Relaxed crystal structures

RbAu (Pm-3n), relaxed in PBE:
{"group": "Pm-3n", "cell": {"a": 9.72}, "sites": [["Rb", "6c", 0.25, 0, 0.5], ["Au", "6d", 0.25, 0.5, 0]]}

Cs5AuTe2 (C2/c), relaxed in PBE:
{"group": "C2/c", "cell": {"a": 19.897, "b": 8.947, "c": 12.291, "beta": 108.44}, "sites": [["Au", "4a", 0, 0, 0], ["Cs", "4e", 0, 0.2645, 0.25], ["Cs", "8f", 0.1591, 0.2437, 0.0592], ["Cs", "8f", 0.1597, 0.7442, 0.0982], ["Te", "8f", 0.174, 0.4742, 0.3368]]}

Cs5AuTe2 (P4/nmm), relaxed in PBE:
{"group": "P4/nmm", "origin": 1, "cell": {"a": 6.319, "c": 22.556}, "sites": [["Cs", "2a", 0, 0, 0], ["Cs", "4f", 0, 0, 0.2007], ["Cs", "4f", 0, 0, 0.4038], ["Te", "2c", 0, 0.5, 0.1004], ["Te", "2c", 0, 0.5, 0.6988], ["Au", "2c", 0, 0.5, 0.4883]]}

Cs5AuTe2 (R-3m), relaxed in PBE:
{"group": "R-3m", "cell": {"a": 6.367, "c": 84.17}, "sites": [["Au", "6c", 0, 0, 0.314], ["Cs", "6c", 0, 0, 0.3575], ["Cs", "6c", 0, 0, 0.2725], ["Cs", "6c", 0, 0, 0.0895], ["Cs", "6c", 0, 0, 0.4537], ["Cs", "6c", 0, 0, 0.1821], ["Te", "6c", 0, 0, 0.4073], ["Te", "6c", 0, 0, 0.1358]]}

Cs5AuTe2 (P63/mmc), relaxed in PBE:
{"group": "P6_3/mmc", "cell": {"a": 6.399, "c": 28.245}, "sites": [["Au", "2b", 0, 0, 0.25], ["Cs", "2c", "1/3", "2/3", 0.25], ["Cs", "4e", 0, 0, 0.1275], ["Cs", "4f", "1/3", "2/3", 0.954], ["Te", "4f", "1/3", "2/3", 0.0918]]}
